Relaxed structures from a DFT study of an O vacancy near the interface of amorphous Al2O3 on β-Ga2O3(-201)

They can include metastable forms and reference structures, such as a clean host or a free molecule. Learned potentials proposed many of the starting structures, and made any amorphous part.

A periodic cell (Al48Ga60O161, charge +2), relaxed in r2SCAN:
269
Lattice="10.5862 0 0 0.3246 10.5813 0 0 0 25.3893" pbc="T T T"
Ga 0.978 4.17 0.054
Ga 5.981 8.698 0.108
Al 0.453 9.893 0.054
Ga 7.739 0.106 0.373
Ga 9.765 2.049 0.492
O 5.34 6.916 0.655
O 7.574 9.045 1.049
O 0.835 2.667 1.069
O 0.272 5.58 1.054
O 8.252 6.119 1.147
O 4.747 9.931 1.108
O 9.516 0.365 1.229
O 8.597 3.365 1.224
O 6.069 4.014 1.227
O 6.611 1.393 1.317
O 3.866 1.929 1.255
O 2.572 7.694 1.31
O 10.461 8.462 1.319
O 1.819 10.43 1.325
Ga 6.303 5.873 1.967
Ga 2.027 1.6 2.203
Ga 8.613 8.02 2.243
Ga 3.171 9.283 2.228
Ga 4.385 3.566 2.304
Ga 0.973 7.187 2.265
Ga 5.061 0.687 2.442
Ga 7.222 2.839 2.546
Ga 9.253 4.962 2.472
Ga 10.806 10.079 2.68
O 4.736 5.305 2.991
O 2.675 3.226 3.094
O 7.003 7.303 3.111
O 3.292 0.38 3.3
O 9.797 6.7 3.256
O 5.481 2.446 3.426
O 7.599 4.572 3.368
O 1.989 6.005 3.374
O 4.246 8.153 3.412
O 1.465 8.819 3.425
O 0.593 1.083 3.457
O 10.431 3.89 3.469
O 9.223 9.402 3.484
O 6.444 10.18 3.532
O 8.327 1.708 3.571
Ga 1.552 4.351 4.042
Ga 3.676 6.491 3.971
Ga 5.935 8.475 4.067
Ga 7.767 0.062 4.198
Ga 9.982 2.244 4.184
Ga 3.171 0.492 5.18
Ga 7.541 4.734 5.24
Ga 9.715 6.862 5.158
Ga 5.38 2.582 5.322
Ga 1.356 8.932 5.291
O 4.884 0.885 5.73
O 7.094 3.029 5.747
O 9.259 5.164 5.695
O 0.833 7.237 5.703
O 3.06 9.391 5.733
O 2.036 1.7 5.944
O 4.202 3.819 5.92
O 1.458 4.457 5.898
O 6.375 5.939 5.92
O 3.626 6.57 5.851
O 8.566 8.041 5.941
O 5.832 8.668 5.922
O 7.669 0.238 6.019
O 9.858 2.372 6.007
O 10.762 10.158 5.967
Ga 0.49 1.115 7.006
Ga 2.654 3.234 6.974
Ga 10.269 4.122 7.004
Ga 4.827 5.359 6.953
Ga 1.874 6.21 6.958
Ga 7.028 7.457 6.982
Ga 4.078 8.333 6.97
Ga 9.213 9.567 7.01
Ga 6.241 10.446 7.023
Ga 8.099 1.999 7.058
O 2.498 7.761 7.936
O 9.311 0.756 8.015
O 6.519 1.432 8.004
O 0.911 2.885 7.99
O 8.716 3.557 8.014
O 3.084 4.999 7.971
O 0.328 5.645 7.984
O 5.256 7.09 7.975
O 7.448 9.203 8.004
O 4.694 9.862 7.996
O 1.541 0.032 8.195
O 3.718 2.162 8.178
O 5.888 4.287 8.183
O 8.08 6.387 8.193
O 10.269 8.489 8.196
Ga 3.226 0.49 8.777
Ga 5.382 2.63 8.811
Ga 7.558 4.739 8.82
Ga 9.764 6.826 8.806
Ga 1.37 8.94 8.788
Ga 9.203 0.896 9.886
Ga 0.795 3.033 9.865
Ga 2.981 5.139 9.86
Ga 5.173 7.237 9.858
Ga 7.353 9.347 9.88
O 0.323 1.338 10.395
O 2.504 3.449 10.388
O 4.681 5.561 10.415
O 6.872 7.658 10.411
O 9.054 9.785 10.406
O 3.126 0.632 10.625
O 8.039 2.109 10.619
O 10.217 4.236 10.614
O 1.826 6.336 10.639
O 4.005 8.434 10.602
O 1.259 9.082 10.634
O 6.19 10.568 10.601
O 5.295 2.765 10.659
O 7.471 4.883 10.674
O 9.668 6.978 10.659
Ga 1.363 0.274 11.637
Ga 6.488 1.522 11.648
Ga 4.648 9.976 11.622
Ga 3.539 2.406 11.672
Ga 8.673 3.651 11.656
Ga 5.702 4.524 11.719
Ga 0.266 5.757 11.68
Ga 7.896 6.621 11.722
Ga 2.461 7.863 11.659
Ga 10.094 8.727 11.675
O 1.993 1.804 12.639
O 10.715 10.282 12.628
O 4.747 1.169 12.71
O 6.942 3.293 12.731
O 4.133 3.952 12.667
O 6.327 6.063 12.706
O 8.534 8.168 12.661
O 2.892 9.607 12.661
O 7.534 0.443 12.827
O 9.725 2.576 12.822
O 1.311 4.675 12.84
O 9.13 5.406 12.772
O 0.7 7.529 12.775
O 5.692 8.906 12.822
O 3.472 6.838 12.935
Ga 9.229 0.9 13.35
Ga 0.83 3.001 13.388
Ga 7.375 9.35 13.408
Ga 2.974 5.148 13.459
Ga 5.164 7.271 13.466
Al 2.823 9.741 14.431
Al 4.699 1.218 14.514
Al 6.909 3.384 14.528
Al 9.168 5.491 14.599
Al 0.595 7.644 14.593
O 4.481 10.161 14.943
O 6.329 1.764 15
O 1.326 0.249 15.148
O 8.566 3.869 15.088
O 0.219 5.977 15.116
O 2.202 8.239 15.148
O 9.109 0.993 15.186
O 0.761 2.919 15.216
O 5.688 4.533 15.202
O 7.293 9.496 15.248
O 2.902 5.052 15.268
O 8.043 6.68 15.311
O 5.355 7.38 15.31
O 3.557 2.319 15.35
O 10.022 8.761 15.387
Al 6.457 6.074 15.903
Al 1.892 1.726 15.992
Al 7.343 0.669 16.099
Al 4.093 3.906 16.095
Al 9.675 2.731 16.213
Al 5.594 9.062 16.16
Al 10.527 10.358 16.169
Al 1.392 5.169 16.444
Al 8.494 8.302 16.406
Al 2.39 8.322 16.947
O 5.697 0.141 17.068
O 0.138 1.38 17.125
O 8.011 2.23 17.11
O 10.514 4.181 17.184
O 8.768 10.2 17.225
O 1.554 6.798 17.347
O 6.784 8.087 17.324
O 3.992 9.069 17.269
O 2.68 4.191 17.444
O 6.958 5.245 17.377
O 2.647 1.058 17.54
O 1.08 9.455 17.459
O 5.124 3.522 17.67
O 9.351 7.203 17.692
Al 4.141 0.175 17.906
Al 7.004 3.421 18.084
Al 1.126 0.437 18.261
Al 8.236 5.958 18.327
Al 3.847 4.131 18.725
Al 0.364 7.445 18.658
Al 7.826 0.595 18.779
Al 10.253 4.128 18.912
O 8.501 4.284 18.987
Al 6.671 8.298 19.087
O 6.656 1.958 19.197
O 0.182 5.765 19.55
O 2.157 7.939 19.642
O 4.408 0.484 19.667
O 4.223 5.568 19.689
O 7.511 6.821 19.688
O 4.973 8.349 19.729
O 7.577 9.669 19.685
O 1.189 0.233 19.944
O 9.148 0.72 19.911
O 0.487 2.916 19.903
O 10.353 8.613 19.907
O 3.545 2.977 20.044
Al 3.653 7.188 20.112
Al 5.265 2.101 20.309
Al 1.984 3.08 20.834
Al 1.277 9.162 20.798
Al 9.088 9.624 20.811
Al 4.448 9.741 20.762
Al 10.545 1.309 20.889
O 5.893 3.749 21.037
Al 5.085 5.316 21.35
Al 0.388 5.826 21.286
Al 8.034 6.5 21.341
O 1.722 4.669 21.718
O 2.937 9.492 21.738
O 9.294 5.256 21.827
O 4.115 6.877 21.826
O 8.679 8.042 21.857
O 10.639 10.265 21.92
O 5.468 1.524 22.022
O 1.604 1.857 21.995
O 0.966 7.301 22.021
O 6.46 6.279 22.055
O 5.562 9.372 22.078
O 9.531 2.234 22.285
O 8.183 10.488 22.376
Al 6.192 0.099 22.753
Al 5.718 3.185 22.815
O 4.383 4.456 22.843
Al 5.533 7.687 22.761
Al 8.969 3.788 22.886
Al 9.31 0.646 23.221
Al 2.739 4.801 23.177
Al 3.091 9.526 23.499
O 7.318 3.789 23.588
Al 8.613 8.406 23.568
Al 1.755 1.736 23.707
Al 0.969 7.402 23.728
O 6.924 8.01 23.967
O 3.101 0.6 24.119
O 4.271 8.299 24.12
O 2.139 3.45 24.211
O 9.841 7.141 24.206
O 2.251 6.141 24.308
O 1.571 8.956 24.278
O 0.263 1.013 24.397
O 9.923 4.338 24.381
O 9.438 9.739 24.422
O 5.391 2.466 24.46
O 6.247 10.521 24.532
O 8.268 1.632 24.688
Al 4.553 1.043 25.16
Al 6.939 2.958 25.238
Al 9.452 5.839 25.282
Ga 3.611 7.061 25.385

A periodic cell (Al48Ga60O161, charge +2), relaxed in r2SCAN:
269
Lattice="10.5862 0 0 0.3246 10.5813 0 0 0 25.3893" pbc="T T T"
Ga 1.158 4.3 0.013
Ga 3.569 6.966 0.067
Al 0.481 9.906 0.105
Ga 5.892 8.726 0.153
Ga 9.812 2.118 0.45
Ga 7.704 0.19 0.526
O 5.314 6.97 0.735
O 0.854 2.783 1.049
O 7.594 9.058 0.957
O 8.536 3.353 1.136
O 0.253 5.645 1.058
O 8.281 6.16 1.103
O 9.513 0.414 1.208
O 3.843 1.96 1.239
O 6.046 4.051 1.22
O 4.707 9.945 1.151
O 6.57 1.435 1.349
O 2.548 7.761 1.317
O 10.446 8.516 1.329
O 1.806 10.486 1.332
Ga 6.314 5.911 1.969
Ga 1.999 1.668 2.18
Ga 0.965 7.211 2.227
Ga 8.619 8.049 2.214
Ga 3.149 9.315 2.246
Ga 4.372 3.618 2.298
Ga 9.283 5.032 2.397
Ga 5.01 0.734 2.45
Ga 7.206 2.898 2.54
Ga 10.79 10.128 2.701
O 4.748 5.338 3.017
O 2.669 3.273 3.09
O 7.013 7.357 3.094
O 3.263 0.43 3.309
O 7.62 4.624 3.328
O 9.794 6.752 3.252
O 0.566 1.149 3.438
O 5.462 2.492 3.423
O 10.41 3.944 3.448
O 1.984 6.048 3.373
O 4.232 8.192 3.439
O 1.449 8.873 3.433
O 9.187 9.462 3.457
O 6.428 10.218 3.51
O 8.306 1.757 3.557
Ga 1.535 4.395 4.029
Ga 3.671 6.522 3.974
Ga 5.932 8.512 4.058
Ga 7.741 0.114 4.194
Ga 9.957 2.305 4.173
Ga 9.716 6.892 5.145
Ga 3.166 0.523 5.183
Ga 7.542 4.77 5.207
Ga 5.372 2.616 5.316
Ga 1.356 8.959 5.293
O 4.882 0.916 5.726
O 7.09 3.068 5.731
O 9.253 5.197 5.693
O 0.829 7.266 5.709
O 3.055 9.424 5.747
O 2.027 1.726 5.947
O 4.194 3.845 5.924
O 1.447 4.483 5.891
O 6.374 5.965 5.908
O 3.621 6.596 5.858
O 8.568 8.069 5.937
O 5.834 8.698 5.918
O 7.662 0.271 6.015
O 9.848 2.404 6
O 10.756 10.186 5.963
Ga 4.825 5.384 6.945
Ga 0.483 1.141 7
Ga 2.644 3.26 6.97
Ga 10.262 4.15 6.999
Ga 1.87 6.235 6.959
Ga 7.028 7.482 6.97
Ga 4.075 8.356 6.97
Ga 9.21 9.593 7.003
Ga 6.236 10.473 7.021
Ga 8.091 2.031 7.05
O 2.497 7.782 7.942
O 9.305 0.781 8.011
O 6.514 1.461 7.998
O 0.902 2.907 7.988
O 8.71 3.582 8.012
O 3.076 5.018 7.971
O 0.323 5.667 7.985
O 5.256 7.112 7.971
O 7.446 9.228 8
O 4.693 9.885 7.997
O 1.532 0.057 8.198
O 3.709 2.185 8.179
O 5.88 4.312 8.181
O 8.073 6.414 8.192
O 10.263 8.516 8.197
Ga 3.219 0.512 8.774
Ga 5.374 2.655 8.807
Ga 7.552 4.764 8.814
Ga 9.759 6.851 8.8
Ga 1.366 8.962 8.787
Ga 9.203 0.903 9.881
Ga 0.792 3.039 9.862
Ga 2.978 5.146 9.858
Ga 5.171 7.245 9.854
Ga 7.353 9.354 9.876
O 0.32 1.346 10.4
O 2.501 3.456 10.39
O 4.677 5.569 10.416
O 6.869 7.667 10.413
O 9.052 9.793 10.409
O 3.123 0.638 10.626
O 8.04 2.111 10.623
O 10.215 4.237 10.617
O 1.825 6.34 10.645
O 4.006 8.438 10.608
O 1.258 9.089 10.636
O 6.19 10.572 10.603
O 5.294 2.77 10.657
O 7.467 4.888 10.671
O 9.666 6.985 10.657
Ga 1.36 0.278 11.639
Ga 6.488 1.524 11.645
Ga 4.648 9.98 11.622
Ga 3.536 2.408 11.67
Ga 8.672 3.651 11.655
Ga 5.702 4.526 11.715
Ga 0.264 5.759 11.677
Ga 7.893 6.624 11.717
Ga 2.46 7.867 11.659
Ga 10.092 8.73 11.675
O 1.992 1.807 12.644
O 10.714 10.282 12.634
O 4.746 1.167 12.709
O 6.939 3.29 12.732
O 4.134 3.952 12.665
O 6.326 6.062 12.707
O 8.534 8.167 12.665
O 2.889 9.609 12.665
O 7.53 0.443 12.834
O 9.721 2.578 12.833
O 1.307 4.676 12.841
O 9.125 5.405 12.765
O 0.697 7.529 12.778
O 5.692 8.909 12.829
O 3.469 6.841 12.939
Ga 9.226 0.899 13.354
Ga 0.828 3.002 13.393
Ga 7.376 9.349 13.414
Ga 2.974 5.147 13.452
Ga 5.164 7.271 13.463
Al 2.819 9.731 14.436
Al 4.7 1.201 14.511
Al 6.91 3.365 14.529
Al 9.161 5.479 14.588
Al 0.594 7.629 14.595
O 4.481 10.146 14.948
O 6.329 1.745 15.005
O 8.566 3.86 15.083
O 0.212 5.958 15.105
O 1.324 0.248 15.151
O 9.111 0.972 15.195
O 0.764 2.925 15.228
O 5.683 4.509 15.206
O 2.198 8.229 15.154
O 3.556 2.297 15.349
O 2.904 5.033 15.262
O 8.032 6.659 15.311
O 5.354 7.365 15.311
O 7.303 9.477 15.261
O 10.018 8.74 15.403
Al 6.446 6.05 15.902
Al 1.893 1.722 15.998
Al 7.346 0.661 16.119
Al 4.092 3.881 16.088
Al 9.669 2.729 16.222
Al 5.595 9.044 16.159
Al 10.534 10.345 16.168
Al 1.385 5.13 16.421
Al 8.487 8.261 16.396
Al 2.386 8.294 16.958
O 5.697 0.117 17.071
O 0.135 1.372 17.139
O 8.013 2.24 17.093
O 10.511 4.173 17.198
O 1.537 6.76 17.32
O 6.787 8.058 17.329
O 3.991 9.048 17.27
O 8.766 10.202 17.262
O 2.675 4.146 17.427
O 6.928 5.22 17.385
O 1.089 9.449 17.44
O 2.648 1.045 17.552
O 5.118 3.463 17.677
O 9.337 7.139 17.68
Al 4.141 0.153 17.9
Al 6.999 3.39 18.086
Al 1.129 0.414 18.254
Al 8.206 5.924 18.332
Al 0.344 7.355 18.63
Al 3.832 4.081 18.717
Al 7.826 0.534 18.822
Al 10.254 4.136 18.928
O 8.498 4.263 18.991
Al 6.658 8.251 19.09
O 6.674 1.905 19.192
O 4.235 5.532 19.644
O 0.226 5.735 19.595
O 2.181 7.903 19.556
O 4.4 0.459 19.665
O 7.513 6.791 19.706
O 4.97 8.318 19.722
O 7.564 9.614 19.706
O 10.335 8.553 19.838
O 1.096 0.18 19.941
O 0.47 2.907 19.916
O 9.107 0.64 20.039
O 3.524 2.956 20.063
Al 3.658 7.143 20.074
Al 5.271 2.075 20.295
Al 1.298 9.059 20.706
Al 9.082 9.508 20.783
Al 4.428 9.708 20.75
Al 10.54 1.336 20.873
Al 1.968 3.083 20.87
O 5.929 3.721 20.983
Al 5.084 5.273 21.313
Al 0.426 5.845 21.357
Al 8.02 6.457 21.369
O 2.91 9.447 21.694
O 1.741 4.661 21.787
O 9.312 5.237 21.819
O 4.074 6.816 21.786
O 1.526 1.774 21.936
O 8.647 8.029 21.874
O 5.488 1.508 22.004
O 0.937 7.401 21.97
O 10.612 9.938 22.019
O 6.429 6.263 22.053
O 5.495 9.34 22.096
O 9.501 2.166 22.292
O 8.108 10.357 22.523
Al 6.099 0.074 22.796
Al 5.769 3.163 22.787
O 4.423 4.386 22.778
Al 5.415 7.632 22.771
Al 9.028 3.787 22.908
Al 10.79 8.397 23.201
Al 9.222 0.644 23.298
Al 2.808 4.662 23.258
Al 3.048 9.43 23.478
O 7.362 3.759 23.572
Al 8.33 8.508 23.577
Al 1.718 1.637 23.657
O 6.736 7.99 23.988
O 3.082 0.532 24.071
O 2.129 3.267 24.129
O 9.618 7.231 24.067
O 4.157 8.181 24.116
O 1.502 9.02 24.24
O 9.575 9.631 24.321
O 0.214 1.027 24.398
O 5.409 2.472 24.444
O 9.996 4.384 24.363
O 6.14 10.517 24.556
O 8.23 1.553 24.68
O 2.525 5.63 24.725
Al 4.49 1.08 25.128
Al 6.948 2.989 25.241
Al 9.518 5.946 25.203

A periodic cell (Al48Ga60O161, charge +2), relaxed in r2SCAN:
269
Lattice="10.5862 0 0 0.3246 10.5813 0 0 0 25.3893" pbc="T T T"
Ga 7.738 0.108 0.354
Ga 9.805 2.109 0.435
O 5.64 6.897 0.757
O 0.865 2.781 1.002
O 7.527 9.068 1.045
O 0.245 5.566 1.1
O 8.319 6.127 1.149
O 4.709 9.896 1.138
O 9.514 0.416 1.202
O 3.857 1.92 1.223
O 6.105 4 1.222
O 6.603 1.378 1.338
O 8.661 3.375 1.299
O 2.542 7.697 1.302
O 10.451 8.501 1.319
O 1.784 10.493 1.272
Ga 4.081 6.864 1.564
Ga 6.617 5.793 1.975
Ga 1.982 1.682 2.132
Ga 4.395 3.521 2.219
Ga 8.614 8.07 2.213
Ga 3.066 9.405 2.165
Ga 0.93 7.194 2.259
Ga 5.06 0.651 2.401
Ga 9.379 4.927 2.426
Ga 7.25 2.814 2.522
Ga 10.771 10.12 2.64
O 4.542 5.41 2.767
O 2.699 3.236 3.084
O 7.089 7.288 3.187
O 3.283 0.383 3.284
O 7.605 4.608 3.34
O 9.823 6.715 3.258
O 4.279 7.982 3.289
O 0.594 1.112 3.419
O 5.48 2.496 3.412
O 1.978 6.016 3.416
O 1.463 8.871 3.407
O 10.449 3.879 3.53
O 9.217 9.428 3.48
O 8.311 1.71 3.607
O 6.408 10.164 3.552
Ga 1.568 4.327 4.057
Ga 5.959 8.438 4.063
Ga 7.739 0.06 4.199
Ga 9.976 2.227 4.197
Ga 3.601 6.45 4.164
Ga 9.72 6.884 5.146
Ga 3.169 0.506 5.162
Ga 7.543 4.762 5.23
Ga 5.372 2.613 5.305
Ga 1.348 8.965 5.277
O 4.877 0.916 5.722
O 7.087 3.059 5.743
O 9.254 5.188 5.699
O 0.843 7.263 5.708
O 3.084 9.374 5.681
O 2.034 1.713 5.937
O 4.197 3.867 5.903
O 1.467 4.479 5.912
O 6.345 5.947 5.908
O 8.563 8.055 5.943
O 5.804 8.662 5.907
O 7.654 0.248 6.02
O 9.852 2.383 6.016
O 3.618 6.588 5.95
O 10.757 10.183 5.963
Ga 0.484 1.135 7.014
Ga 2.649 3.252 6.979
Ga 10.261 4.135 7.005
Ga 4.837 5.361 7.018
Ga 1.844 6.235 7.015
Ga 7.019 7.472 6.98
Ga 4.068 8.37 7.009
Ga 9.204 9.583 7.011
Ga 6.236 10.473 7.016
Ga 8.092 2.017 7.056
O 9.301 0.765 8.015
O 6.516 1.447 8.001
O 0.907 2.899 7.992
O 8.713 3.569 8.014
O 3.076 5.01 7.995
O 0.305 5.659 7.995
O 5.254 7.107 7.992
O 2.487 7.791 7.955
O 7.428 9.213 7.997
O 4.687 9.896 7.988
O 1.543 0.042 8.179
O 3.721 2.181 8.169
O 5.895 4.287 8.198
O 8.067 6.394 8.185
O 10.26 8.502 8.191
Ga 3.216 0.517 8.784
Ga 5.382 2.632 8.828
Ga 7.566 4.747 8.836
Ga 9.741 6.848 8.813
Ga 1.35 8.966 8.802
Ga 9.189 0.905 9.89
Ga 0.782 3.039 9.873
Ga 2.973 5.14 9.889
Ga 5.168 7.244 9.882
Ga 7.339 9.357 9.881
O 0.316 1.339 10.383
O 2.496 3.445 10.388
O 4.679 5.561 10.417
O 6.872 7.664 10.408
O 9.044 9.788 10.396
O 3.114 0.64 10.626
O 8.024 2.12 10.615
O 10.204 4.245 10.611
O 1.814 6.345 10.639
O 3.992 8.444 10.599
O 1.245 9.093 10.639
O 6.174 10.579 10.594
O 5.285 2.769 10.666
O 7.464 4.891 10.68
O 9.657 6.988 10.661
Ga 1.348 0.281 11.646
Ga 4.636 9.984 11.629
Ga 6.477 1.528 11.657
Ga 3.527 2.409 11.684
Ga 8.664 3.658 11.666
Ga 5.694 4.528 11.732
Ga 0.254 5.765 11.687
Ga 7.886 6.628 11.732
Ga 2.448 7.871 11.666
Ga 10.079 8.735 11.682
O 1.978 1.81 12.637
O 10.698 10.29 12.623
O 4.734 1.169 12.711
O 6.931 3.296 12.735
O 4.12 3.959 12.665
O 6.314 6.071 12.702
O 8.522 8.176 12.661
O 2.878 9.611 12.66
O 7.526 0.441 12.818
O 9.72 2.575 12.813
O 1.304 4.674 12.83
O 9.12 5.41 12.771
O 0.688 7.533 12.774
O 5.685 8.904 12.81
O 3.465 6.839 12.926
Ga 9.216 0.905 13.356
Ga 0.819 3.006 13.398
Ga 7.361 9.354 13.416
Ga 2.962 5.154 13.465
Ga 5.152 7.276 13.474
Al 2.809 9.737 14.435
Al 4.684 1.212 14.522
Al 6.896 3.384 14.538
Al 9.152 5.49 14.604
Al 0.58 7.64 14.599
O 4.47 10.151 14.931
O 6.315 1.76 14.993
O 1.311 0.25 15.137
O 8.557 3.865 15.077
O 0.206 5.97 15.105
O 2.188 8.233 15.144
O 9.095 0.99 15.185
O 0.75 2.919 15.219
O 5.675 4.536 15.199
O 7.275 9.497 15.248
O 3.54 2.314 15.348
O 2.89 5.05 15.267
O 8.025 6.68 15.303
O 5.339 7.378 15.31
O 10.003 8.758 15.38
Al 6.445 6.077 15.915
Al 1.874 1.719 16.003
Al 7.323 0.67 16.105
Al 4.08 3.9 16.095
Al 9.659 2.728 16.216
Al 5.576 9.059 16.164
Al 10.513 10.352 16.167
Al 1.377 5.157 16.445
Al 8.479 8.298 16.413
Al 2.373 8.31 16.949
O 5.672 0.137 17.061
O 0.128 1.37 17.12
O 7.995 2.235 17.092
O 10.493 4.177 17.178
O 8.751 10.196 17.22
O 1.533 6.786 17.334
O 6.766 8.078 17.321
O 3.973 9.062 17.256
O 2.668 4.177 17.437
O 6.955 5.239 17.376
O 1.062 9.447 17.441
O 2.63 1.044 17.541
O 5.116 3.515 17.658
O 9.335 7.194 17.687
Al 4.121 0.159 17.917
Al 6.993 3.412 18.087
Al 1.107 0.417 18.266
Al 8.23 5.946 18.337
Al 3.84 4.12 18.718
Al 0.353 7.429 18.659
Al 7.814 0.571 18.785
Al 10.237 4.11 18.908
O 8.485 4.265 18.987
Al 6.647 8.283 19.091
O 6.645 1.936 19.186
O 10.74 5.75 19.541
O 2.136 7.905 19.624
O 4.394 0.461 19.673
O 4.215 5.559 19.669
O 7.494 6.809 19.69
O 4.944 8.338 19.701
O 7.571 9.649 19.673
O 1.189 0.17 19.94
O 9.152 0.698 19.893
O 0.478 2.869 19.85
O 10.344 8.593 19.901
O 3.537 2.95 20.016
Al 3.637 7.173 20.104
Al 5.247 2.081 20.296
Al 1.967 3.051 20.788
Al 1.271 9.102 20.832
Al 9.086 9.604 20.8
Al 4.429 9.714 20.774
Al 10.557 1.272 20.87
O 5.876 3.741 21.006
Al 5.067 5.316 21.338
Al 0.387 5.829 21.278
Al 8.012 6.502 21.35
O 1.708 4.637 21.643
O 9.287 5.26 21.829
O 4.09 6.866 21.812
O 8.684 8.04 21.843
O 2.939 9.442 21.774
O 1.577 1.808 21.928
O 10.624 10.249 21.916
O 5.447 1.517 22.016
O 0.962 7.319 22.009
O 5.609 9.339 22.018
O 6.438 6.268 22.058
O 9.521 2.232 22.265
O 8.175 10.507 22.35
Al 6.182 0.078 22.721
Al 5.685 3.188 22.777
O 4.351 4.44 22.797
Al 5.499 7.673 22.793
Al 8.953 3.784 22.865
Al 2.695 4.74 23.135
Al 9.298 0.647 23.187
Al 1.756 1.658 23.636
O 7.29 3.784 23.555
Al 8.629 8.393 23.555
Al 3.136 9.396 23.562
Al 0.977 7.329 23.74
O 6.966 8 23.943
O 3.085 0.534 24.104
O 2.182 3.318 24.124
O 4.407 8.319 24.145
O 9.826 7.146 24.209
O 1.841 5.837 24.259
O 1.553 8.907 24.285
O 0.246 1.004 24.367
O 5.353 2.49 24.444
O 9.876 4.296 24.394
O 9.408 9.756 24.413
O 6.237 10.551 24.517
O 8.251 1.672 24.702
Al 4.515 1.054 25.089
Al 6.912 2.948 25.176
Ga 1.066 4.284 25.274
Al 9.476 5.825 25.259
Ga 5.922 8.7 25.376
Al 0.438 9.903 25.381
